Relaxed structures from a DFT study of these cases:
- HfI4 adsorbed on a full inhibitor layer of butanal (bound by butanal → C4H7O* + ½ H2; 3.8 per nm²) on bare Ru(0001)
- the reaction [C4H7O]* + HfI4 → I* + [C4H7O]HfI3* at a full inhibitor layer of butanal (bound by butanal → C4H7O* + ½ H2; 3.8 per nm²) on bare Ru(0001)
- the reaction HfI4 → HfI3* + I* at a full inhibitor layer of butanal (bound by butanal → C4H7O* + ½ H2; 3.8 per nm²) on bare Ru(0001)
- the reaction HfI4 → HfI4* (between the inhibitors) at a full inhibitor layer of butanal (bound by butanal → C4H7O* + ½ H2; 3.8 per nm²) on bare Ru(0001)
- HfI4 adsorbed on a full inhibitor layer of butanal (bound by butanal → C4H7O* + ½ H2; 3.8 per nm²), less one molecule per cell, on bare Ru(0001)
- the reaction HfI4 → HfI3* + I* at a full inhibitor layer of butanal (bound by butanal → C4H7O* + ½ H2; 3.8 per nm²), less one molecule per cell, on bare Ru(0001)

They can include metastable forms and reference structures, such as a clean host or a free molecule. Learned potentials proposed many of the starting structures, and made any amorphous part.

A slab (C24H42HfI4O6Ru100), relaxed in r2SCAN+rVV10 with the first 50 atoms held:
177
Lattice="13.485 0 0 -6.7425 11.6784 0 0 0 30" pbc="T T F"
Ru 0 1.557 6
Ru 2.697 1.557 6
Ru 5.394 1.557 6
Ru 8.091 1.557 6
Ru 10.788 1.557 6
Ru -1.349 3.893 6
Ru 1.348 3.893 6
Ru 4.045 3.893 6
Ru 6.742 3.893 6
Ru 9.439 3.893 6
Ru -2.697 6.229 6
Ru 0 6.229 6
Ru 2.697 6.229 6
Ru 5.394 6.229 6
Ru 8.091 6.229 6
Ru -4.046 8.564 6
Ru -1.349 8.564 6
Ru 1.348 8.564 6
Ru 4.045 8.564 6
Ru 6.742 8.564 6
Ru -5.394 10.9 6
Ru -2.697 10.9 6
Ru 0 10.9 6
Ru 2.697 10.9 6
Ru 5.394 10.9 6
Ru 1.348 0.779 8.126
Ru 4.045 0.779 8.126
Ru 6.742 0.779 8.126
Ru 9.439 0.779 8.126
Ru 12.136 0.779 8.126
Ru 0 3.114 8.126
Ru 2.697 3.114 8.126
Ru 5.394 3.114 8.126
Ru 8.091 3.114 8.126
Ru 10.788 3.114 8.126
Ru -1.349 5.45 8.126
Ru 1.348 5.45 8.126
Ru 4.045 5.45 8.126
Ru 6.742 5.45 8.126
Ru 9.439 5.45 8.126
Ru -2.697 7.786 8.126
Ru 0 7.786 8.126
Ru 2.697 7.786 8.126
Ru 5.394 7.786 8.126
Ru 8.091 7.786 8.126
Ru -4.046 10.121 8.126
Ru -1.349 10.121 8.126
Ru 1.348 10.121 8.126
Ru 4.045 10.121 8.126
Ru 6.742 10.121 8.126
Ru 5.397 1.55 10.249
Ru 2.685 1.557 10.232
Ru 8.084 1.559 10.243
Ru 10.801 1.554 10.221
Ru 9.439 3.879 10.246
Ru 5.396 6.214 10.245
Ru 8.071 6.236 10.237
Ru -1.349 8.558 10.237
Ru 4.041 8.563 10.245
Ru -2.691 10.881 10.231
Ru -0.013 10.907 10.247
Ru 2.691 10.891 10.229
Ru 5.387 10.899 10.243
Ru -0.005 1.562 10.267
Ru -1.346 3.882 10.271
Ru 1.348 3.889 10.261
Ru 4.043 3.884 10.253
Ru 6.731 3.89 10.299
Ru -2.7 6.237 10.263
Ru 0.004 6.218 10.257
Ru 2.683 6.232 10.264
Ru -4.054 8.555 10.276
Ru 1.343 8.554 10.257
Ru 6.745 8.55 10.251
Ru -5.41 10.895 10.264
Ru 4.004 0.73 12.319
Ru 9.4 0.736 12.337
Ru 1.351 0.77 12.297
Ru 6.771 0.786 12.298
Ru 12.149 0.786 12.273
Ru 2.761 3.111 12.298
Ru 5.329 3.099 12.329
Ru 8.146 3.108 12.294
Ru 10.727 3.113 12.316
Ru -1.374 5.439 12.273
Ru 1.32 5.435 12.335
Ru 4.039 5.445 12.275
Ru 9.433 5.453 12.278
Ru 0.013 7.768 12.308
Ru 2.705 7.799 12.313
Ru 8.097 7.766 12.343
Ru -4.07 10.111 12.283
Ru -1.316 10.118 12.303
Ru 1.355 10.119 12.263
Ru 6.668 10.137 12.322
Ru 4.097 10.158 12.275
Ru -0.029 3.095 12.392
Ru 6.72 5.414 12.39
Ru -2.669 7.76 12.374
Ru 5.31 7.759 12.376
O 3.892 2.773 14.142
O 9.454 2.868 14.121
H 3.156 8.499 14.133
O 5.23 9.984 14.093
C 2.825 0.567 14.202
H 1.85 1.134 14.222
C 7.976 6.099 14.227
H -0.265 7.997 14.208
C -1.299 8.537 14.181
H -4.085 10.013 14.249
C 8.396 0.651 14.282
H 7.401 1.164 14.329
H 8.944 5.503 14.274
C 4.071 7.84 14.282
O -1.252 9.837 14.337
C 3.964 1.434 14.359
C 9.523 1.534 14.355
O 1.017 5.213 14.359
O 8.08 7.409 14.354
C 5.242 8.659 14.385
C 0.827 3.915 14.488
H 1.264 10.19 14.495
C -0.432 3.275 14.582
C 6.785 5.392 14.578
C -2.385 7.695 14.572
H -1.297 3.927 14.678
H -1.163 5.951 14.658
H 12.411 1.209 14.812
H 1.71 3.334 14.778
H 3.542 5.782 14.829
H 10.378 1.207 14.946
H 6.024 6.086 14.908
C -3.988 10.917 14.922
H 4.785 1.105 15.001
H 7.519 3.414 14.999
H -3.23 8.204 15.03
H 6.07 8.338 15.02
C 1.711 11.035 15.064
H -2.824 5.671 15.187
C -2.003 6.39 15.219
H 2.76 10.766 15.226
H 5.803 3.653 15.312
C 3.773 6.749 15.301
H -6.116 10.889 15.334
C -0.554 1.998 15.38
C 6.79 4.121 15.392
H -3.034 10.724 15.416
H 1.7 7.317 15.545
H 0.443 1.595 15.577
H 4.64 6.593 15.948
C -5.169 10.801 15.874
C 2.586 7.17 16.166
H -0.101 11.367 16.188
H -5.156 9.835 16.384
C 0.948 11.136 16.379
H 11.231 2.694 16.54
H -5.133 11.589 16.633
C -1.274 2.238 16.705
C -1.542 6.578 16.665
H -0.686 7.256 16.714
H 2.809 8.103 16.692
C 7.116 4.415 16.858
H 2.348 6.402 16.904
H 0.984 10.194 16.931
H 8.112 0.245 17.01
H 8.127 4.819 16.955
H -1.243 5.624 17.106
H 12.067 1.302 17.251
H -0.694 2.913 17.34
H 6.422 5.146 17.282
H -2.345 7.001 17.276
I 3.286 3.151 17.526
H 7.052 3.506 17.463
I -2.246 10.745 18.533
Hf 3.22 1.246 19.386
I 0.687 0.62 19.925
I 4.403 2.143 21.596

A slab (C24H42HfI4O6Ru100), relaxed in r2SCAN+rVV10 with the first 50 atoms held:
177
Lattice="13.485 0 0 -6.7425 11.6784 0 0 0 30" pbc="T T F"
Ru 0 1.557 6
Ru 2.697 1.557 6
Ru 5.394 1.557 6
Ru 8.091 1.557 6
Ru 10.788 1.557 6
Ru -1.349 3.893 6
Ru 1.348 3.893 6
Ru 4.045 3.893 6
Ru 6.742 3.893 6
Ru 9.439 3.893 6
Ru -2.697 6.229 6
Ru 0 6.229 6
Ru 2.697 6.229 6
Ru 5.394 6.229 6
Ru 8.091 6.229 6
Ru -4.046 8.564 6
Ru -1.349 8.564 6
Ru 1.348 8.564 6
Ru 4.045 8.564 6
Ru 6.742 8.564 6
Ru -5.394 10.9 6
Ru -2.697 10.9 6
Ru 0 10.9 6
Ru 2.697 10.9 6
Ru 5.394 10.9 6
Ru 1.348 0.779 8.126
Ru 4.045 0.779 8.126
Ru 6.742 0.779 8.126
Ru 9.439 0.779 8.126
Ru 12.136 0.779 8.126
Ru 0 3.114 8.126
Ru 2.697 3.114 8.126
Ru 5.394 3.114 8.126
Ru 8.091 3.114 8.126
Ru 10.788 3.114 8.126
Ru -1.349 5.45 8.126
Ru 1.348 5.45 8.126
Ru 4.045 5.45 8.126
Ru 6.742 5.45 8.126
Ru 9.439 5.45 8.126
Ru -2.697 7.786 8.126
Ru 0 7.786 8.126
Ru 2.697 7.786 8.126
Ru 5.394 7.786 8.126
Ru 8.091 7.786 8.126
Ru -4.046 10.121 8.126
Ru -1.349 10.121 8.126
Ru 1.348 10.121 8.126
Ru 4.045 10.121 8.126
Ru 6.742 10.121 8.126
Ru 5.397 1.549 10.248
Ru 2.686 1.558 10.231
Ru 8.084 1.56 10.243
Ru 10.802 1.553 10.222
Ru 9.438 3.879 10.245
Ru 5.396 6.214 10.245
Ru 8.072 6.236 10.238
Ru -1.348 8.558 10.238
Ru 4.041 8.564 10.245
Ru -2.69 10.881 10.231
Ru -0.014 10.907 10.247
Ru 2.692 10.891 10.229
Ru 5.387 10.899 10.242
Ru -0.005 1.563 10.266
Ru -1.346 3.883 10.27
Ru 1.348 3.888 10.26
Ru 4.043 3.884 10.252
Ru 6.731 3.89 10.298
Ru -2.699 6.237 10.263
Ru 0.004 6.218 10.256
Ru 2.684 6.231 10.263
Ru 6.745 8.549 10.252
Ru -4.054 8.555 10.276
Ru 1.343 8.554 10.256
Ru -5.41 10.895 10.263
Ru 4.002 0.73 12.319
Ru 9.399 0.736 12.336
Ru 1.35 0.77 12.298
Ru 6.771 0.786 12.298
Ru 12.15 0.787 12.273
Ru 2.761 3.113 12.298
Ru 5.329 3.1 12.329
Ru 8.145 3.109 12.295
Ru 10.728 3.114 12.316
Ru -1.374 5.44 12.272
Ru 1.319 5.436 12.335
Ru 4.039 5.446 12.276
Ru 9.436 5.454 12.278
Ru 0.013 7.769 12.308
Ru 2.704 7.799 12.313
Ru 8.097 7.767 12.345
Ru -4.071 10.112 12.282
Ru -1.317 10.12 12.306
Ru 1.355 10.12 12.262
Ru 6.668 10.137 12.323
Ru 4.096 10.159 12.275
Ru -0.032 3.096 12.394
Ru 6.722 5.411 12.391
Ru -2.668 7.761 12.375
Ru 5.31 7.759 12.375
O 3.897 2.776 14.138
O 9.453 2.869 14.12
H 3.152 8.5 14.129
O 5.231 9.984 14.093
C 2.821 0.573 14.199
H 1.848 1.143 14.218
C 7.976 6.109 14.231
H -0.266 7.999 14.214
C -1.298 8.542 14.186
H -4.106 10.021 14.249
C 8.401 0.648 14.283
H 7.404 1.158 14.333
H 8.946 5.517 14.282
C 4.068 7.841 14.279
O -1.25 9.842 14.34
C 3.964 1.436 14.355
C 9.525 1.535 14.352
O 1.006 5.217 14.355
O 8.079 7.419 14.356
C 5.24 8.658 14.384
C 0.818 3.918 14.484
H 1.276 10.186 14.493
C -0.441 3.278 14.581
C 6.787 5.395 14.578
C -2.388 7.703 14.573
H -1.306 3.931 14.678
H -1.162 5.964 14.699
H 12.413 1.208 14.807
H 1.702 3.339 14.778
H 3.539 5.782 14.826
H 10.384 1.209 14.939
H 6.016 6.085 14.893
C -3.995 10.925 14.921
H 4.782 1.105 15
H -3.234 8.218 15.022
H 6.067 8.335 15.02
H 7.579 3.454 15.059
C 1.725 11.031 15.061
H -2.832 5.681 15.192
C -2.015 6.403 15.237
H 2.777 10.765 15.213
H 5.842 3.628 15.3
C 3.768 6.749 15.299
H -6.119 10.908 15.348
C -0.56 2 15.378
C 6.805 4.136 15.41
H -3.038 10.726 15.408
H 1.694 7.315 15.544
H 0.438 1.603 15.58
H 4.635 6.594 15.946
C -5.169 10.818 15.883
C 2.582 7.171 16.163
H -0.075 11.364 16.202
H -5.156 9.854 16.395
C 0.975 11.125 16.383
H 11.205 2.665 16.529
H -5.124 11.609 16.638
C -1.29 2.233 16.7
C -1.592 6.607 16.693
H 2.805 8.105 16.687
H -0.741 7.29 16.759
C 7.058 4.469 16.883
H 2.346 6.405 16.904
H 1.009 10.178 16.926
H 8.149 0.227 17.016
H 8.048 4.912 17.017
H -1.3 5.658 17.149
H 12.072 1.298 17.252
H -0.729 2.927 17.331
H 6.321 5.182 17.261
H -2.412 7.031 17.28
I 3.355 3.092 17.488
H 6.998 3.572 17.505
I -2.247 10.631 18.466
Hf 3.342 1.189 19.347
I 0.806 0.68 19.988
I 4.704 2.061 21.459

A slab (C24H42HfI4O6Ru100), relaxed in r2SCAN+rVV10 with the first 50 atoms held:
177
Lattice="13.485 0 0 -6.7425 11.6784 0 0 0 30" pbc="T T F"
Ru 0 1.557 6
Ru 2.697 1.557 6
Ru 5.394 1.557 6
Ru 8.091 1.557 6
Ru 10.788 1.557 6
Ru -1.349 3.893 6
Ru 1.348 3.893 6
Ru 4.045 3.893 6
Ru 6.742 3.893 6
Ru 9.439 3.893 6
Ru -2.697 6.229 6
Ru 0 6.229 6
Ru 2.697 6.229 6
Ru 5.394 6.229 6
Ru 8.091 6.229 6
Ru -4.046 8.564 6
Ru -1.349 8.564 6
Ru 1.348 8.564 6
Ru 4.045 8.564 6
Ru 6.742 8.564 6
Ru -5.394 10.9 6
Ru -2.697 10.9 6
Ru 0 10.9 6
Ru 2.697 10.9 6
Ru 5.394 10.9 6
Ru 1.348 0.779 8.126
Ru 4.045 0.779 8.126
Ru 6.742 0.779 8.126
Ru 9.439 0.779 8.126
Ru 12.136 0.779 8.126
Ru 0 3.114 8.126
Ru 2.697 3.114 8.126
Ru 5.394 3.114 8.126
Ru 8.091 3.114 8.126
Ru 10.788 3.114 8.126
Ru -1.349 5.45 8.126
Ru 1.348 5.45 8.126
Ru 4.045 5.45 8.126
Ru 6.742 5.45 8.126
Ru 9.439 5.45 8.126
Ru -2.697 7.786 8.126
Ru 0 7.786 8.126
Ru 2.697 7.786 8.126
Ru 5.394 7.786 8.126
Ru 8.091 7.786 8.126
Ru -4.046 10.121 8.126
Ru -1.349 10.121 8.126
Ru 1.348 10.121 8.126
Ru 4.045 10.121 8.126
Ru 6.742 10.121 8.126
Ru 0 1.55 10.25
Ru 10.803 1.548 10.226
Ru 8.096 1.559 10.24
Ru 4.042 3.888 10.24
Ru 9.434 3.888 10.243
Ru 0.007 6.226 10.231
Ru 8.087 6.235 10.224
Ru 1.362 8.548 10.248
Ru -1.357 8.569 10.234
Ru 4.031 8.559 10.249
Ru 6.741 8.551 10.243
Ru -5.39 10.898 10.239
Ru 2.704 10.878 10.233
Ru 5.361 10.904 10.24
Ru 2.691 1.555 10.266
Ru 5.406 1.558 10.27
Ru -1.348 3.879 10.258
Ru 1.346 3.881 10.256
Ru 6.734 3.899 10.282
Ru -2.698 6.233 10.272
Ru 2.696 6.229 10.256
Ru 5.398 6.219 10.251
Ru -4.037 8.563 10.265
Ru -2.693 10.912 10.264
Ru -0.006 10.91 10.252
Ru 1.33 0.765 12.293
Ru 6.791 0.765 12.298
Ru 12.115 0.756 12.278
Ru 2.735 3.126 12.302
Ru 5.332 3.147 12.311
Ru 8.149 3.115 12.274
Ru 10.723 3.107 12.298
Ru -1.306 5.434 12.28
Ru 1.278 5.455 12.306
Ru 4.015 5.462 12.264
Ru 9.432 5.468 12.28
Ru 0.006 7.778 12.269
Ru 5.392 7.809 12.281
Ru 8.079 7.787 12.301
Ru -4.067 10.126 12.292
Ru -1.322 10.121 12.306
Ru 1.362 10.113 12.258
Ru 4.043 10.143 12.282
Ru 6.716 10.132 12.256
Ru 9.417 0.71 12.389
Ru 4.039 0.783 12.405
Ru -0.062 3.063 12.398
Ru 6.752 5.4 12.431
Ru -2.686 7.765 12.385
Ru 2.721 7.767 12.482
O 9.41 2.943 14.059
O 4.081 3.353 14.079
O 0.03 5.35 14.056
C 7.877 6.011 14.197
H -0.428 7.715 14.212
C -1.361 8.372 14.159
C 8.363 0.743 14.332
H 7.379 1.27 14.282
H 8.897 5.575 14.33
C 3.909 7.236 14.315
O -1.16 9.676 14.273
C 9.488 1.624 14.366
C 4.532 2.141 14.409
C 0.241 4.052 14.384
O 7.872 7.383 14.426
O 5.194 7.771 14.378
C -0.797 3.122 14.547
I -5.553 10.594 14.549
C 3.707 1.028 14.63
H -1.806 3.535 14.566
C 6.794 5.191 14.634
H 3.903 6.176 14.605
C -2.571 7.76 14.6
H 2.653 1.3 14.704
C 2.807 8.051 14.68
H 5.538 2.117 14.822
H 1.206 3.839 14.844
H 3.103 9.09 14.778
H 7.221 3.091 14.926
H -2.281 5.624 14.897
H 5.904 5.745 14.913
H -3.283 8.506 14.948
H 0.927 10.469 14.928
H 10.334 1.346 14.996
H 12.409 1.072 15.182
H 2.048 5.522 15.269
H 2.617 10.827 15.309
C 1.611 11.249 15.281
H 0.495 1.743 15.537
C -0.571 1.989 15.508
C 7.005 3.976 15.521
C -2.582 6.512 15.458
H 0.816 7.882 15.504
H -2.938 10.741 15.542
H -1.461 11.631 15.582
C 4.201 0.067 15.683
H -3.607 6.356 15.794
C 1.841 7.616 15.762
Hf 6.558 8.146 15.897
H 6.057 3.797 16.035
H 9.097 4.158 16.083
C 1.952 6.149 16.152
H -0.651 6.721 16.408
C 8.117 4.13 16.559
H 2.081 8.235 16.638
C 7.967 0 16.697
H 7.005 0.518 16.714
H 1.079 5.809 16.708
C -1.698 6.657 16.694
H 2.831 5.982 16.771
I 5.001 10.283 16.818
C -1.052 2.385 16.903
H 11.361 2.609 16.9
C 3.84 0.578 17.077
H 8.72 0.676 17.108
H 2.756 0.659 17.196
H -0.53 3.281 17.247
H 8.104 3.277 17.243
H 7.992 5.034 17.157
H 4.27 1.567 17.261
H -1.958 7.555 17.256
H -1.823 5.796 17.355
H 1.152 10.812 17.357
H -0.877 1.583 17.621
I 5.393 6.46 17.722
I -4.812 8.598 17.683
H -2.539 11.572 17.846

A slab (C24H42HfI4O6Ru100), relaxed in r2SCAN+rVV10 with the first 50 atoms held:
177
Lattice="13.485 0 0 -6.7425 11.6784 0 0 0 30" pbc="T T F"
Ru 0 1.557 6
Ru 2.697 1.557 6
Ru 5.394 1.557 6
Ru 8.091 1.557 6
Ru 10.788 1.557 6
Ru -1.349 3.893 6
Ru 1.348 3.893 6
Ru 4.045 3.893 6
Ru 6.742 3.893 6
Ru 9.439 3.893 6
Ru -2.697 6.229 6
Ru 0 6.229 6
Ru 2.697 6.229 6
Ru 5.394 6.229 6
Ru 8.091 6.229 6
Ru -4.046 8.564 6
Ru -1.349 8.564 6
Ru 1.348 8.564 6
Ru 4.045 8.564 6
Ru 6.742 8.564 6
Ru -5.394 10.9 6
Ru -2.697 10.9 6
Ru 0 10.9 6
Ru 2.697 10.9 6
Ru 5.394 10.9 6
Ru 1.348 0.779 8.126
Ru 4.045 0.779 8.126
Ru 6.742 0.779 8.126
Ru 9.439 0.779 8.126
Ru 12.136 0.779 8.126
Ru 0 3.114 8.126
Ru 2.697 3.114 8.126
Ru 5.394 3.114 8.126
Ru 8.091 3.114 8.126
Ru 10.788 3.114 8.126
Ru -1.349 5.45 8.126
Ru 1.348 5.45 8.126
Ru 4.045 5.45 8.126
Ru 6.742 5.45 8.126
Ru 9.439 5.45 8.126
Ru -2.697 7.786 8.126
Ru 0 7.786 8.126
Ru 2.697 7.786 8.126
Ru 5.394 7.786 8.126
Ru 8.091 7.786 8.126
Ru -4.046 10.121 8.126
Ru -1.349 10.121 8.126
Ru 1.348 10.121 8.126
Ru 4.045 10.121 8.126
Ru 6.742 10.121 8.126
Ru 2.691 1.56 10.24
Ru 8.09 1.556 10.241
Ru 10.799 1.555 10.223
Ru 4.043 3.891 10.249
Ru 9.436 3.893 10.242
Ru 0.003 6.231 10.222
Ru 2.701 6.233 10.246
Ru 8.086 6.236 10.238
Ru -1.361 8.563 10.231
Ru 1.358 8.552 10.247
Ru -5.387 10.9 10.247
Ru -2.695 10.888 10.234
Ru 2.698 10.883 10.229
Ru 5.386 10.901 10.235
Ru -0.001 1.567 10.265
Ru 5.397 1.553 10.252
Ru -1.343 3.879 10.272
Ru 1.346 3.884 10.254
Ru 6.727 3.893 10.286
Ru -2.703 6.231 10.278
Ru 5.395 6.219 10.263
Ru 6.742 8.539 10.269
Ru -4.055 8.556 10.282
Ru 4.033 8.554 10.267
Ru -0.013 10.909 10.251
Ru 1.376 0.789 12.295
Ru 6.77 0.779 12.297
Ru 12.138 0.769 12.279
Ru 2.757 3.13 12.289
Ru 5.322 3.113 12.31
Ru 8.155 3.12 12.265
Ru 10.726 3.117 12.3
Ru -1.301 5.444 12.285
Ru 1.292 5.468 12.277
Ru 4.002 5.463 12.274
Ru 9.433 5.461 12.278
Ru -0.014 7.784 12.26
Ru 5.379 7.772 12.32
Ru -4.064 10.109 12.285
Ru -1.33 10.117 12.299
Ru 1.358 10.107 12.261
Ru 4.048 10.134 12.282
Ru 6.761 10.115 12.266
Ru 3.987 0.746 12.357
Ru 9.39 0.742 12.353
Ru -0.043 3.086 12.433
Ru 6.736 5.391 12.43
Ru -2.706 7.764 12.387
Ru 8.061 7.789 12.358
Ru 2.72 7.785 12.489
O 0.138 5.475 14.04
O 3.816 2.93 14.138
O 9.371 2.947 14.071
H 1.844 1.199 14.234
H 7.295 1.258 14.201
H -0.496 7.769 14.2
C -1.438 8.403 14.159
C 2.85 0.682 14.259
C 8.295 0.741 14.266
C 7.753 5.905 14.27
O -1.259 9.712 14.29
C 3.931 1.612 14.393
C 9.41 1.63 14.371
C 0.408 4.212 14.42
C 3.72 7.196 14.389
I 5.484 10.896 14.442
H 8.751 5.463 14.452
O 7.712 7.275 14.537
O 5.06 7.585 14.477
H 6.998 2.973 14.58
C 6.637 5.071 14.633
C -2.614 7.728 14.601
H -4.407 10.279 14.557
H 1.155 10.319 14.572
C -0.582 3.264 14.695
H -1.612 3.619 14.666
H 3.554 6.151 14.691
C 2.719 8.154 14.686
H 1.41 4.059 14.83
H 5.664 5.543 14.755
H -2.096 5.631 14.806
H 3.139 9.143 14.839
H 4.773 1.334 15.03
H 10.236 1.338 15.022
H -3.369 8.404 14.996
C -3.878 11.101 15.092
H -2.848 10.763 15.205
C 1.479 11.2 15.151
C 6.747 3.726 15.324
H 0.714 8.472 15.335
C -2.509 6.447 15.399
H 1.258 6.81 15.473
H 2.478 10.97 15.536
C 1.566 7.849 15.602
H 5.745 3.472 15.677
H -3.513 6.152 15.698
H 12.607 1.415 15.764
H 0.768 2.017 15.798
C -0.281 2.322 15.829
H -0.493 11.662 15.905
Hf 6.336 7.327 16.123
H 8.727 4.005 16.195
C 0.488 11.385 16.295
H -0.61 6.691 16.416
H -5.6 11.514 16.37
C 7.74 3.642 16.479
C -4.539 11.274 16.457
C -1.67 6.639 16.662
H 7.849 2.602 16.791
H 0.362 10.461 16.858
H 2.69 0.405 17.011
H 7.568 0.484 16.983
H -4.455 10.357 17.043
C 1.88 8.141 17.07
C -0.574 3 17.169
H -1.62 3.311 17.224
H -1.95 7.559 17.179
H 2.198 9.175 17.207
H 0.044 3.89 17.306
H 7.399 4.214 17.34
H -1.821 5.812 17.358
I 4.68 5.551 17.483
H 2.673 7.503 17.453
I 5.398 9.459 17.629
H 0.987 7.977 17.678
I 8.448 7.111 17.913
H -0.382 2.315 17.997

A slab (C24H42O6Ru100), relaxed in r2SCAN+rVV10 with the first 50 atoms held:
172
Lattice="13.485 0 0 -6.7425 11.6784 0 0 0 25" pbc="T T F"
Ru 0 1.557 6
Ru 2.697 1.557 6
Ru 5.394 1.557 6
Ru 8.091 1.557 6
Ru 10.788 1.557 6
Ru -1.349 3.893 6
Ru 1.348 3.893 6
Ru 4.045 3.893 6
Ru 6.742 3.893 6
Ru 9.439 3.893 6
Ru -2.697 6.229 6
Ru 0 6.229 6
Ru 2.697 6.229 6
Ru 5.394 6.229 6
Ru 8.091 6.229 6
Ru -4.046 8.564 6
Ru -1.349 8.564 6
Ru 1.348 8.564 6
Ru 4.045 8.564 6
Ru 6.742 8.564 6
Ru -5.394 10.9 6
Ru -2.697 10.9 6
Ru 0 10.9 6
Ru 2.697 10.9 6
Ru 5.394 10.9 6
Ru 1.348 0.779 8.126
Ru 4.045 0.779 8.126
Ru 6.742 0.779 8.126
Ru 9.439 0.779 8.126
Ru 12.136 0.779 8.126
Ru 0 3.114 8.126
Ru 2.697 3.114 8.126
Ru 5.394 3.114 8.126
Ru 8.091 3.114 8.126
Ru 10.788 3.114 8.126
Ru -1.349 5.45 8.126
Ru 1.348 5.45 8.126
Ru 4.045 5.45 8.126
Ru 6.742 5.45 8.126
Ru 9.439 5.45 8.126
Ru -2.697 7.786 8.126
Ru 0 7.786 8.126
Ru 2.697 7.786 8.126
Ru 5.394 7.786 8.126
Ru 8.091 7.786 8.126
Ru -4.046 10.121 8.126
Ru -1.349 10.121 8.126
Ru 1.348 10.121 8.126
Ru 4.045 10.121 8.126
Ru 6.742 10.121 8.126
Ru 10.8 1.55 10.228
Ru 2.691 1.559 10.239
Ru 8.082 1.559 10.24
Ru 9.435 3.886 10.249
Ru -0.002 6.22 10.238
Ru 8.081 6.233 10.233
Ru -1.358 8.565 10.238
Ru 4.038 8.566 10.237
Ru 6.749 8.559 10.243
Ru -5.406 10.892 10.244
Ru -2.689 10.9 10.236
Ru -0.018 10.912 10.249
Ru 2.704 10.886 10.235
Ru -0.011 1.553 10.254
Ru 5.385 1.552 10.25
Ru -1.354 3.879 10.27
Ru 1.353 3.88 10.255
Ru 4.036 3.886 10.254
Ru 6.731 3.898 10.281
Ru -2.701 6.233 10.284
Ru 2.688 6.238 10.26
Ru 5.391 6.218 10.257
Ru -4.045 8.554 10.273
Ru 1.353 8.554 10.258
Ru 5.375 10.904 10.253
Ru 1.335 0.748 12.295
Ru 9.39 0.739 12.341
Ru 12.151 0.74 12.289
Ru 6.755 0.795 12.305
Ru 2.753 3.116 12.316
Ru 5.383 3.113 12.288
Ru 8.14 3.112 12.282
Ru 10.727 3.116 12.313
Ru -1.302 5.435 12.295
Ru 1.285 5.447 12.298
Ru 4.031 5.429 12.28
Ru 9.425 5.454 12.289
Ru -0.006 7.778 12.285
Ru 5.392 7.782 12.283
Ru 8.079 7.785 12.342
Ru -4.069 10.116 12.282
Ru -1.328 10.121 12.308
Ru 1.343 10.119 12.262
Ru 4.065 10.113 12.327
Ru 6.733 10.137 12.262
Ru 3.985 0.781 12.379
Ru -0.08 3.057 12.392
Ru 6.705 5.427 12.385
Ru -2.683 7.755 12.399
Ru 2.697 7.756 12.375
O 9.313 2.885 14.12
O 0.115 5.305 14.094
C 2.685 0.516 14.169
C 8.255 0.673 14.238
H 1.625 0.961 14.158
H 7.262 1.223 14.223
H 5.065 7.896 14.214
C -1.367 8.436 14.196
C 4.046 8.437 14.183
H -4.112 9.974 14.245
O 3.265 2.855 14.319
H 8.822 5.493 14.315
C 7.862 6.092 14.255
O 7.969 7.406 14.349
H -0.375 7.857 14.252
O 4.109 9.74 14.347
O -1.269 9.75 14.306
C 9.374 1.558 14.37
C 0.268 3.995 14.405
C 3.608 1.577 14.465
C -0.817 3.106 14.527
H -1.809 3.563 14.544
H 3.885 5.682 14.507
H 1.076 10.234 14.51
C 6.653 5.415 14.593
C 2.922 7.627 14.551
C -2.526 7.719 14.622
H 1.233 3.725 14.84
H 7.29 3.39 14.915
H -1.933 5.657 14.945
H 5.906 6.126 14.938
C -4.022 10.882 14.909
H 12.332 1.009 14.968
H 10.199 1.237 15.007
H 2.125 8.186 15.042
H -3.313 8.375 14.977
H 4.443 1.366 15.14
H 2.217 5.68 15.052
C 3.145 6.248 15.116
C 1.471 11.1 15.082
H 5.589 3.697 15.257
C -0.683 1.897 15.419
C 6.601 4.112 15.35
H -3.039 10.746 15.365
H -6.129 10.786 15.398
H 2.487 10.824 15.367
H 0.374 1.645 15.53
C -2.415 6.475 15.475
H -3.424 6.143 15.728
C -5.162 10.725 15.907
H -0.448 11.521 15.994
C 0.573 11.286 16.301
H -5.109 9.754 16.402
H -0.604 7.004 16.548
C 3.634 6.273 16.564
H 11.145 2.454 16.716
H 4.563 6.839 16.663
H -5.12 11.51 16.666
C 12.196 2.165 16.796
C 6.957 4.306 16.826
C -1.645 6.754 16.767
H 7.691 0.422 16.926
H 7.992 4.642 16.926
H 3.803 5.26 16.934
H 0.535 10.376 16.903
H 2.887 6.751 17.204
H -0.761 2.983 17.292
H 6.316 5.053 17.299
H -2.085 7.591 17.318
H 12.259 1.28 17.433
H 6.851 3.37 17.379
H -1.651 5.878 17.42
